Relaxed surfaces of MgRe2N4 (Pbcn)

Miller indices refer to the conventional cell with roughly a = 10.9 Å, b = 5.6 Å, c = 4.9 Å. A slab's termination, or an adsorbate's site, needn't be the most stable one. Unless it was free, the lattice is the bulk crystal's, which may come from another functional.

A (100) slab (4 Mg, 16 N and 8 Re atoms), relaxed in r2SCAN:
28
Lattice="4.8613 0 0 0 5.5933 0 0 0 25.5697" pbc="T T F"
Mg 3.63 2.103 7.585
N 2.795 0.717 8.764
N 0.365 2.107 8.781
N 2.809 3.493 8.762
N 0.338 4.902 8.8
Re 4.412 0.7 10.042
Re 1.981 2.107 10.03
Re 1.968 4.898 9.966
Re 4.425 3.514 10.053
N 2.785 3.522 11.246
N 2.771 0.665 11.287
N 0.371 2.1 11.274
N 0.372 4.933 11.314
Mg 1.225 0.958 12.784
Mg 3.636 4.636 12.785
N 4.489 0.66 14.255
N 2.077 2.072 14.324
N 4.49 3.493 14.296
N 2.091 4.928 14.283
Re 0.436 2.079 15.517
Re 2.881 3.486 15.54
Re 0.449 4.893 15.528
Re 2.893 0.695 15.603
N 4.524 0.691 16.769
N 2.052 2.1 16.808
N 4.496 3.486 16.789
N 2.066 4.877 16.806
Mg 1.232 3.491 17.984

A (100) slab (4 Mg, 16 N and 8 Re atoms), relaxed in r2SCAN with the first 14 atoms held:
28
Lattice="4.8613 0 0 0 5.5933 0 0 0 24.0858" pbc="T T F"
Re 4.404 0.703 10.012
Re 1.973 2.094 10.033
Re 4.404 3.5 10.033
Re 1.973 4.89 10.012
N 2.78 0.665 11.301
N 0.352 2.092 11.256
N 2.783 3.501 11.256
N 0.35 4.928 11.301
Mg 1.215 0.969 12.785
Mg 3.646 4.624 12.785
N 4.512 0.665 14.269
N 2.079 2.092 14.313
N 4.509 3.501 14.313
N 2.081 4.928 14.269
Mg 3.628 1.919 7.325
Mg 1.198 3.675 7.325
N 0.349 2.124 8.744
N 2.78 3.469 8.744
N 2.782 0.701 8.767
N 0.351 4.892 8.767
Re 2.894 0.707 15.575
Re 0.453 2.1 15.557
Re 2.884 3.493 15.557
Re 0.464 4.886 15.575
N 4.515 0.697 16.724
N 2.07 2.099 16.742
N 4.501 3.494 16.742
N 2.085 4.896 16.724

A (310) slab (16 Mg, 64 N and 32 Re atoms), relaxed in r2SCAN:
112
Lattice="4.8613 0 0 0 20.0914 0 0 0 26.6903" pbc="T T F"
N 2.948 0.039 7.308
N 4.343 10.085 7.308
N 4.462 6.55 7.824
N 2.83 16.596 7.824
Re 0.114 8.25 7.923
Re 2.316 18.296 7.923
N 0.434 1.497 8.059
N 1.997 11.543 8.059
Mg 3.82 4.629 8.328
N 1.922 8.051 8.32
Mg 3.472 14.675 8.328
N 0.509 18.096 8.32
Re 2.761 9.769 8.479
Re 4.531 19.815 8.479
N 2.887 2.777 8.78
N 4.405 12.823 8.78
Re 2.064 0.864 9.084
Re 0.366 10.91 9.084
Mg 1.345 6.308 9.35
Mg 1.086 16.353 9.35
N 0.468 4.003 9.565
N 4.347 9.043 9.564
N 1.963 14.049 9.565
N 2.945 19.089 9.564
Re 4.505 2.107 9.845
Re 2.786 12.153 9.845
N 0.467 0.269 10.27
N 2.857 5.129 10.288
N 1.964 10.314 10.27
N 4.435 15.175 10.288
Re 2.066 3.261 10.609
Re 0.365 13.307 10.609
N 2.869 1.389 10.906
N 4.423 11.435 10.906
N 0.418 6.299 11.157
N 2.013 16.345 11.157
Re 4.487 4.445 11.403
Mg 3.582 9.359 11.408
Re 2.805 14.491 11.403
Mg 3.71 19.405 11.408
N 0.445 2.614 11.651
N 1.986 12.659 11.651
N 2.834 7.47 11.932
N 4.458 17.516 11.932
Re 2.042 5.615 12.16
Re 0.389 15.661 12.16
Mg 1.256 0.84 12.336
Mg 1.175 10.886 12.336
N 2.863 3.77 12.411
N 4.429 13.816 12.411
N 0.404 8.686 12.699
N 2.027 18.732 12.699
Re 4.459 6.792 12.944
Re 2.833 16.838 12.944
N 0.405 4.927 13.251
N 2.025 14.973 13.251
N 2.836 9.79 13.44
N 4.456 19.836 13.44
Re 2.028 7.925 13.747
Re 0.403 17.971 13.747
N 2.834 6.031 13.991
N 4.458 16.076 13.991
N 1.998 0.902 14.28
N 0.432 10.947 14.28
Mg 3.605 3.831 14.354
Mg 3.686 13.877 14.354
Re 4.472 9.102 14.531
Re 2.82 19.148 14.531
N 0.403 7.247 14.758
N 2.028 17.293 14.758
N 4.417 2.058 15.04
N 2.875 12.104 15.04
Re 0.374 0.226 15.288
Mg 1.152 5.358 15.283
Re 2.056 10.272 15.288
Mg 1.279 15.404 15.283
N 2.848 8.418 15.533
N 4.443 18.463 15.533
N 1.992 3.283 15.785
N 0.438 13.328 15.785
Re 2.796 1.411 16.081
Re 4.496 11.456 16.081
N 4.394 4.403 16.42
N 0.427 9.588 16.402
N 2.898 14.449 16.42
N 2.004 19.633 16.402
Re 0.356 2.564 16.846
Re 2.075 12.61 16.846
N 4.393 0.668 17.125
N 1.916 5.674 17.127
N 2.898 10.714 17.125
N 0.515 15.72 17.127
Mg 3.775 8.41 17.34
Mg 3.517 18.455 17.34
Re 2.797 3.807 17.607
Re 4.495 13.853 17.607
N 1.974 1.894 17.91
N 0.456 11.94 17.91
Re 0.33 4.948 18.212
Re 2.1 14.994 18.212
Mg 1.042 0.042 18.362
N 4.353 6.667 18.37
Mg 1.389 10.088 18.362
N 2.939 16.712 18.37
N 4.427 3.174 18.632
N 2.865 13.22 18.632
Re 2.545 6.467 18.767
Re 4.747 16.513 18.767
N 2.032 8.167 18.866
N 0.399 18.213 18.866
N 1.913 4.632 19.383
N 0.518 14.678 19.383

A (210) slab (12 Mg, 48 N and 24 Re atoms), relaxed in r2SCAN:
84
Lattice="4.8613 0 0 0 15.7238 0 0 0 25.5459" pbc="T T F"
N 1.995 4.544 6.872
N 0.244 12.333 7.241
N 2.068 7.846 7.411
N 0.337 0.064 7.486
Re 2.721 5.92 7.615
Re 4.442 13.871 7.731
Mg 1.48 2.847 7.812
N 4.484 5.533 8.067
Mg 3.743 10.989 8.156
N 2.711 13.362 8.239
N 2.71 1.278 8.435
Re 0.451 7.223 8.432
N 4.521 9.081 8.359
Re 1.935 15.124 8.538
Re 2.905 8.243 9.287
N 2.112 10.196 9.332
Re 4.347 0.443 9.367
N 0.308 2.32 9.416
N 2.012 6.299 9.412
Mg 1.296 12.347 9.492
N 0.332 14.216 9.471
Mg 3.657 5.264 10.277
N 4.508 7.374 10.266
Re 0.473 9.282 10.26
N 4.531 11.158 10.301
N 2.744 15.35 10.333
Re 1.932 1.481 10.35
N 2.751 3.358 10.434
N 2.091 8.433 11.145
Re 2.909 10.274 11.248
N 0.302 0.619 11.278
Re 4.369 2.489 11.306
N 0.327 4.395 11.434
N 2.108 12.136 11.365
Mg 1.212 6.608 11.57
N 4.529 9.424 12.121
Mg 3.683 15.02 12.131
N 2.756 1.574 12.217
Re 0.477 11.281 12.222
Re 1.949 3.463 12.313
N 2.766 5.339 12.393
N 4.532 13.131 12.378
N 0.33 2.592 13.168
N 2.095 10.385 13.153
Re 2.913 12.26 13.233
Re 4.384 4.443 13.324
N 2.105 14.15 13.329
Mg 1.178 0.704 13.415
N 0.333 6.3 13.425
Mg 3.649 9.116 13.976
N 4.534 11.329 14.112
N 2.754 3.587 14.18
Re 0.492 13.235 14.24
Re 1.952 5.45 14.298
N 4.559 15.105 14.268
N 2.77 7.291 14.401
N 2.11 12.365 15.112
N 2.117 0.373 15.213
N 0.33 4.566 15.245
Re 2.929 14.243 15.196
Re 4.388 6.441 15.286
N 0.353 8.35 15.28
Mg 1.205 10.46 15.269
N 4.53 1.508 16.075
Mg 3.566 3.377 16.054
N 2.849 9.425 16.134
N 4.553 13.404 16.13
N 2.749 5.528 16.214
Re 0.514 15.28 16.179
Re 1.956 7.481 16.259
Re 2.926 0.6 17.008
Re 4.41 8.5 17.114
N 2.152 14.446 17.111
N 0.34 6.643 17.187
N 2.15 2.361 17.307
Mg 1.118 4.735 17.39
N 0.377 10.191 17.479
Mg 3.381 12.877 17.734
Re 0.419 1.853 17.815
Re 2.141 9.804 17.93
N 2.793 7.878 18.135
N 4.525 15.66 18.059
N 4.617 3.391 18.305
N 2.866 11.179 18.674

A (221) slab (20 Mg, 80 N and 40 Re atoms), relaxed in r2SCAN with the first 56 atoms held:
140
Lattice="11.2166 0 0 -2.7892 12.0665 0 0 0 25.436" pbc="T T F"
N 2.184 8.528 10.726
N -0.636 8.578 10.722
N 4.955 8.551 10.672
N 7.771 8.582 10.714
Re 0.666 3.644 11.261
Re 9.075 3.647 11.255
Re 3.466 3.667 11.263
Re 6.274 3.664 11.27
Mg 0.57 0.581 11.394
Mg -0.825 6.614 11.394
N 2.078 2.148 11.516
N 4.849 2.171 11.463
N 7.669 2.202 11.502
N 10.478 2.199 11.511
N 2.163 10.842 11.706
N 4.972 10.838 11.714
N -0.654 10.893 11.7
Mg 3.644 0.393 11.823
Mg 2.249 6.426 11.823
N 7.793 10.869 11.753
Re 6.367 9.376 11.947
Re -2.042 9.374 11.953
Re 0.758 9.396 11.955
Re 3.566 9.394 11.962
N -0.76 4.513 12.49
N 2.061 4.462 12.494
N 4.87 4.459 12.502
N 7.686 4.489 12.544
N 0.741 7.577 12.892
N 3.557 7.608 12.934
N 6.367 7.604 12.942
N 9.187 7.554 12.946
Re 2.061 2.69 13.489
Re 4.861 2.673 13.474
Re 7.669 2.67 13.481
Re 10.469 2.693 13.483
Mg 6.178 5.64 13.613
Mg 4.784 11.674 13.613
N 0.635 1.197 13.683
N 3.455 1.228 13.722
N 6.265 1.225 13.73
N 9.081 1.174 13.736
N -2.051 9.868 13.925
N 0.758 9.864 13.934
N 6.349 9.919 13.92
Mg 9.252 5.452 14.042
N 3.579 9.895 13.973
Mg 7.857 11.485 14.042
Re -0.647 8.42 14.181
Re 2.153 8.402 14.166
Re 4.961 8.4 14.173
Re 7.761 8.422 14.175
N 0.656 3.485 14.722
N 6.243 3.539 14.71
N 9.064 3.488 14.714
N 3.473 3.515 14.764
N 5.044 10.801 6.254
N 2.079 10.88 6.264
N 2.218 0.344 6.905
N 10.458 0.415 7.001
Re 3.576 11.063 7.356
Re 6.351 11.213 7.507
Re 0.776 11.289 7.509
N 7.649 5.619 7.625
Re -2.046 11.476 7.552
N 2.239 5.87 7.776
N -0.678 6.039 7.796
N 4.963 6.391 8.178
Mg -0.707 8.014 8.253
N -2.027 9.635 8.44
N 0.728 9.544 8.485
N 3.561 9.48 8.48
N 6.389 9.513 8.526
Mg 10.582 1.723 8.752
Mg 3.311 7.447 8.917
Re 7.639 4.659 9.021
Re -0.661 4.836 9.034
N 0.66 3.245 9.141
N 3.523 3.406 9.149
Re 2.001 4.763 9.058
Re 4.951 4.913 9.111
N 6.252 3.157 9.191
N 9.108 3.196 9.158
Mg 4.682 1.661 9.255
N 3.543 11.85 9.286
Mg 6.433 7.477 9.419
N 6.35 11.892 9.414
N -2.081 11.93 9.464
N 0.803 11.873 9.482
Mg 7.694 1.419 9.617
Re 2.163 10.338 9.728
Re -0.645 10.426 9.743
Re 4.96 10.382 9.732
Re 7.771 10.388 9.748
N 9.083 5.458 10.259
N 3.447 5.555 10.332
N 0.679 5.548 10.368
N 6.359 5.505 10.353
N 4.98 6.512 15.104
N 7.748 6.518 15.068
N 2.069 6.562 15.083
N -0.655 6.608 15.177
Re 9.072 1.64 15.693
Re 0.657 1.678 15.688
Re 3.467 1.684 15.704
Re 6.265 1.728 15.708
Mg 0.733 10.647 15.819
N 10.509 0.136 15.972
N 2.077 0.175 16.022
N 7.625 0.194 15.954
Mg 1.995 4.589 16.017
N 4.884 0.217 16.15
N 2.176 8.909 16.245
Mg 3.746 10.405 16.181
Re 3.476 7.154 16.325
N 4.904 8.661 16.287
N 7.768 8.821 16.295
N -0.68 8.871 16.278
Re 9.088 7.231 16.402
Re 6.426 7.304 16.378
Re 0.789 7.407 16.415
Mg 5.116 4.62 16.519
Mg -2.155 10.344 16.684
N 2.038 2.553 16.91
N 10.454 2.432 16.996
N 7.7 2.522 16.951
N 4.866 2.586 16.956
Mg 9.134 4.053 17.183
N 3.464 5.675 17.258
N 9.105 6.028 17.64
N 6.189 6.196 17.659
N 0.779 6.448 17.811
Re 10.474 0.59 17.884
Re 7.651 0.778 17.927
Re 2.076 0.853 17.929
Re 4.852 1.004 18.08
N -2.031 11.652 18.435
N 6.21 11.722 18.531
N 6.348 1.186 19.172
N 3.383 1.266 19.182

A (221) slab (20 Mg, 80 N and 40 Re atoms), relaxed in r2SCAN with the first 56 atoms held:
140
Lattice="11.2166 0 0 -2.7892 12.0665 0 0 0 25.436" pbc="T T F"
N 2.184 8.528 10.726
N -0.636 8.578 10.722
N 4.955 8.551 10.672
N 7.771 8.582 10.714
Re 0.666 3.644 11.261
Re 9.075 3.647 11.255
Re 3.466 3.667 11.263
Re 6.274 3.664 11.27
Mg 0.57 0.581 11.394
Mg -0.825 6.614 11.394
N 2.078 2.148 11.516
N 4.849 2.171 11.463
N 7.669 2.202 11.502
N 10.478 2.199 11.511
N 2.163 10.842 11.706
N 4.972 10.838 11.714
N -0.654 10.893 11.7
Mg 3.644 0.393 11.823
Mg 2.249 6.426 11.823
N 7.793 10.869 11.753
Re 6.367 9.376 11.947
Re -2.042 9.374 11.953
Re 0.758 9.396 11.955
Re 3.566 9.394 11.962
N -0.76 4.513 12.49
N 2.061 4.462 12.494
N 4.87 4.459 12.502
N 7.686 4.489 12.544
N 0.741 7.577 12.892
N 3.557 7.608 12.934
N 6.367 7.604 12.942
N 9.187 7.554 12.946
Re 2.061 2.69 13.489
Re 4.861 2.673 13.474
Re 7.669 2.67 13.481
Re 10.469 2.693 13.483
Mg 6.178 5.64 13.613
Mg 4.784 11.674 13.613
N 0.635 1.197 13.683
N 3.455 1.228 13.722
N 6.265 1.225 13.73
N 9.081 1.174 13.736
N -2.051 9.868 13.925
N 0.758 9.864 13.934
N 6.349 9.919 13.92
Mg 9.252 5.452 14.042
N 3.579 9.895 13.973
Mg 7.857 11.485 14.042
Re -0.647 8.42 14.181
Re 2.153 8.402 14.166
Re 4.961 8.4 14.173
Re 7.761 8.422 14.175
N 0.656 3.485 14.722
N 6.243 3.539 14.71
N 9.064 3.488 14.714
N 3.473 3.515 14.764
N 2.152 10.667 6.226
N 5.032 11.016 6.216
N -0.594 12.024 6.69
N 10.436 0.482 7.084
Re 3.56 11.04 7.403
Re 0.874 11.156 7.447
Re 6.308 11.233 7.53
Re -2.121 11.472 7.56
N 7.645 5.839 7.771
N 2.235 5.873 7.781
N -0.684 6.009 7.78
N 4.951 6.375 8.17
Mg -0.754 7.969 8.291
N -2.037 9.635 8.43
N 0.715 9.498 8.464
N 3.577 9.46 8.49
N 6.389 9.53 8.51
Mg 10.556 1.743 8.798
Re 7.623 4.72 9.05
Re -0.656 4.834 9.041
Mg 3.326 7.429 8.97
N 0.659 3.244 9.149
N 3.522 3.403 9.148
Re 2 4.765 9.059
Re 4.957 4.907 9.116
Mg 4.679 1.659 9.247
N 6.253 3.169 9.175
N 9.095 3.228 9.155
Mg 6.475 7.473 9.348
N 3.531 11.856 9.293
N 0.809 11.861 9.417
N 6.337 11.914 9.426
N -2.076 11.94 9.459
Mg 7.675 1.448 9.609
Re 2.157 10.327 9.727
Re -0.645 10.43 9.733
Re 4.965 10.387 9.739
Re 7.776 10.392 9.756
N 9.09 5.466 10.277
N 3.444 5.556 10.333
N 6.345 5.519 10.384
N 0.683 5.552 10.372
N 2.083 6.547 15.052
N 4.983 6.51 15.103
N 7.745 6.515 15.064
N -0.662 6.6 15.159
Re 9.073 1.637 15.703
Re 0.651 1.675 15.68
Re 3.462 1.679 15.697
Re 6.27 1.74 15.709
Mg 0.752 10.619 15.827
N 10.504 0.126 15.977
N 2.09 0.152 16.01
N 7.618 0.205 16.019
N 4.896 0.211 16.143
Mg 1.953 4.594 16.088
Mg 3.749 10.407 16.189
Re 3.471 7.16 16.32
N 4.906 8.663 16.288
N -0.668 8.839 16.281
N 7.768 8.823 16.287
N 2.175 8.897 16.261
Re 9.083 7.233 16.395
Re 0.804 7.347 16.386
Re 6.428 7.302 16.377
Mg 5.101 4.637 16.466
Mg -2.129 10.324 16.638
N 2.039 2.536 16.926
N 4.851 2.607 16.946
N 10.464 2.431 17.006
N 7.712 2.569 16.972
Mg 9.181 4.097 17.145
N 3.477 5.692 17.266
N 9.112 6.057 17.656
N 0.782 6.227 17.665
N 6.192 6.193 17.655
Re 10.549 0.594 17.876
Re 2.12 0.834 17.906
Re 7.553 0.911 17.989
Re 4.868 1.027 18.033
N -2.009 11.584 18.352
N 9.022 0.043 18.746
N 3.395 1.05 19.22
N 6.275 1.4 19.21

A (201) slab (12 Mg, 48 N and 24 Re atoms), relaxed in r2SCAN:
84
Lattice="5.5933 0 0 0 14.7181 0 0 0 24.7961" pbc="T T F"
N 5.051 10.092 6.16
Re 0.858 9.815 7.361
Re 3.653 9.848 7.408
N 2.282 11.217 7.431
N 0.87 7.815 7.641
N 3.465 3.202 7.743
N 3.604 7.93 7.652
Mg 3.281 13.396 7.8
N 0.612 3.419 7.962
Mg 1.028 5.51 7.984
N 1.984 0.228 8.098
N 4.743 0.303 8.124
Re 0.671 1.745 8.523
Re 3.305 1.719 8.589
Re 2.231 8.212 9.146
Re 5.034 8.2 9.086
N 0.818 9.691 9.331
N 5.047 6.142 9.445
N 3.628 9.726 9.393
Mg 4.552 4.039 9.533
N 2.229 6.191 9.496
Mg 1.885 11.435 9.693
N 3.361 13.105 9.921
N 1.986 1.931 10.026
N 4.853 1.953 9.977
N 0.616 13.121 9.973
Re 4.797 14.574 10.189
Re 1.989 14.601 10.266
Re 0.822 6.576 10.931
Re 3.618 6.571 10.926
N 5.02 8.029 11.117
N 2.247 8.064 11.193
N 0.775 4.569 11.316
N 3.609 4.591 11.336
Mg 3.843 9.694 11.521
N 3.427 0.216 11.648
Mg 0.853 2.445 11.59
N 0.559 0.244 11.678
N 2.024 11.466 11.809
N 4.788 11.495 11.836
Re 0.598 12.94 12.023
Re 3.4 12.961 12.036
Re 2.194 4.968 12.76
Re 4.996 4.989 12.773
N 0.805 6.434 12.96
N 3.569 6.464 12.987
N 2.167 2.996 13.148
N 5.034 2.967 13.118
Mg 4.74 0.766 13.207
Mg 1.75 8.235 13.275
N 1.984 13.338 13.46
N 4.818 13.361 13.48
N 3.346 9.865 13.603
N 0.573 9.901 13.679
Re 1.975 11.358 13.87
Re 4.771 11.353 13.865
Re 3.604 3.328 14.53
Re 0.796 3.356 14.607
N 0.741 1.258 14.82
N 3.607 1.281 14.77
N 4.978 4.808 14.823
N 2.232 4.825 14.875
Mg 3.709 6.494 15.103
N 3.364 11.738 15.3
Mg 1.042 13.891 15.263
N 1.966 8.204 15.403
N 0.546 11.787 15.351
N 4.776 8.238 15.465
Re 0.56 9.729 15.71
Re 3.362 9.718 15.65
Re 2.288 1.492 16.207
Re 4.922 1.467 16.273
N 0.85 2.908 16.672
N 3.609 2.983 16.698
Mg 4.566 12.42 16.812
N 4.981 14.511 16.834
Mg 2.312 4.533 16.996
N 2.128 0.01 17.053
N 1.99 9.999 17.144
N 4.724 10.114 17.155
N 3.311 6.713 17.365
Re 1.941 8.082 17.388
Re 4.736 8.114 17.435
N 0.543 7.838 18.636

A (201) slab (24 Mg, 96 N and 48 Re atoms), relaxed in r2SCAN:
168
Lattice="11.1867 0 0 0 14.7181 0 0 0 24.7961" pbc="T T F"
N 5.058 10.097 6.137
N 10.651 10.097 6.137
Re 0.866 9.822 7.338
Re 6.459 9.822 7.338
Re 3.66 9.854 7.385
Re 9.253 9.855 7.385
N 2.289 11.223 7.408
N 7.882 11.223 7.408
N 0.877 7.821 7.618
N 6.47 7.821 7.618
N 3.611 7.936 7.63
N 9.204 7.936 7.63
N 3.473 3.208 7.72
N 9.065 3.209 7.721
Mg 3.288 13.402 7.776
Mg 8.88 13.402 7.776
N 0.619 3.425 7.938
N 6.213 3.426 7.938
Mg 1.034 5.517 7.961
Mg 6.628 5.517 7.961
N 1.991 0.235 8.074
N 7.585 0.235 8.074
N 4.75 0.31 8.1
N 10.344 0.31 8.1
Re 0.678 1.751 8.499
Re 6.271 1.751 8.499
Re 3.313 1.726 8.565
Re 8.906 1.726 8.565
Re 2.238 8.217 9.123
Re 5.041 8.207 9.063
Re 7.832 8.217 9.123
Re 10.634 8.207 9.063
N 0.825 9.697 9.308
N 6.419 9.697 9.308
N 5.054 6.149 9.422
N 10.648 6.149 9.422
N 3.634 9.731 9.37
N 9.227 9.732 9.37
Mg 4.559 4.046 9.51
Mg 10.153 4.045 9.511
N 2.236 6.197 9.473
N 7.83 6.197 9.473
Mg 1.892 11.44 9.669
Mg 7.486 11.44 9.669
N 0.623 13.127 9.949
N 3.369 13.111 9.897
N 6.217 13.127 9.949
N 8.962 13.111 9.897
N 1.994 1.937 10.002
N 7.587 1.937 10.002
N 4.86 1.96 9.953
N 10.453 1.96 9.953
Re 1.996 14.608 10.242
Re 4.805 14.58 10.165
Re 7.59 14.608 10.242
Re 10.398 14.58 10.165
Re 0.829 6.582 10.908
Re 3.626 6.577 10.903
Re 6.422 6.582 10.908
Re 9.219 6.577 10.903
N 5.027 8.035 11.095
N 10.62 8.035 11.094
N 2.254 8.07 11.17
N 7.848 8.07 11.17
N 0.783 4.575 11.294
N 3.616 4.597 11.313
N 6.376 4.575 11.294
N 9.209 4.597 11.313
Mg 3.851 9.7 11.498
Mg 9.444 9.7 11.498
N 3.434 0.222 11.624
N 9.028 0.222 11.624
Mg 0.861 2.451 11.567
Mg 6.454 2.451 11.566
N 0.566 0.251 11.654
N 6.16 0.251 11.654
N 2.031 11.472 11.785
N 4.796 11.502 11.812
N 7.625 11.472 11.785
N 10.389 11.502 11.812
Re 0.605 12.947 11.999
Re 6.199 12.946 11.999
Re 3.407 12.968 12.012
Re 9.001 12.968 12.012
Re 2.201 4.974 12.738
Re 7.794 4.974 12.738
Re 5.003 4.995 12.75
Re 10.596 4.995 12.75
N 0.812 6.44 12.937
N 6.406 6.44 12.937
N 3.577 6.469 12.964
N 9.17 6.47 12.964
N 2.174 3.002 13.125
N 5.042 2.973 13.096
N 7.767 3.002 13.125
N 10.635 2.973 13.096
Mg 4.748 0.772 13.183
Mg 10.34 0.773 13.183
Mg 1.757 8.241 13.252
Mg 7.351 8.241 13.252
N 1.992 13.345 13.436
N 7.585 13.345 13.436
N 4.826 13.367 13.456
N 10.419 13.367 13.456
N 3.354 9.871 13.579
N 8.947 9.872 13.579
N 0.581 9.907 13.655
N 6.175 9.907 13.655
Re 1.983 11.365 13.846
Re 4.779 11.36 13.841
Re 7.576 11.365 13.846
Re 10.373 11.36 13.841
Re 3.612 3.334 14.508
Re 9.205 3.334 14.508
Re 0.803 3.362 14.585
Re 6.397 3.362 14.585
N 3.614 1.287 14.747
N 9.208 1.287 14.747
N 0.748 1.264 14.796
N 6.342 1.264 14.796
N 4.985 4.814 14.801
N 10.578 4.814 14.801
N 2.24 4.831 14.853
N 7.833 4.831 14.853
Mg 3.716 6.501 15.08
Mg 9.309 6.501 15.08
Mg 1.049 13.896 15.239
Mg 6.642 13.896 15.239
N 3.372 11.745 15.276
N 8.965 11.745 15.276
N 0.554 11.793 15.327
N 6.147 11.793 15.327
N 1.974 8.21 15.379
N 4.783 8.245 15.441
N 7.568 8.21 15.379
N 10.376 8.245 15.441
Re 3.37 9.724 15.627
Re 8.963 9.725 15.627
Re 0.567 9.735 15.687
Re 6.161 9.735 15.686
Re 2.296 1.498 16.184
Re 7.889 1.498 16.184
Re 4.93 1.472 16.25
Re 10.523 1.472 16.25
N 0.858 2.913 16.649
N 6.451 2.914 16.649
N 3.617 2.988 16.675
N 9.21 2.989 16.675
Mg 4.574 12.425 16.788
Mg 10.167 12.425 16.788
N 4.989 14.516 16.811
N 10.582 14.516 16.811
N 2.136 0.015 17.029
N 7.729 0.015 17.029
Mg 2.321 4.54 16.973
Mg 7.913 4.539 16.973
N 1.998 10.006 17.12
N 7.591 10.006 17.12
N 4.731 10.121 17.131
N 10.325 10.121 17.131
N 3.319 6.718 17.342
N 8.912 6.719 17.341
Re 1.948 8.087 17.365
Re 4.743 8.12 17.412
Re 7.541 8.087 17.364
Re 10.336 8.12 17.412
N 0.55 7.844 18.612
N 6.144 7.845 18.612
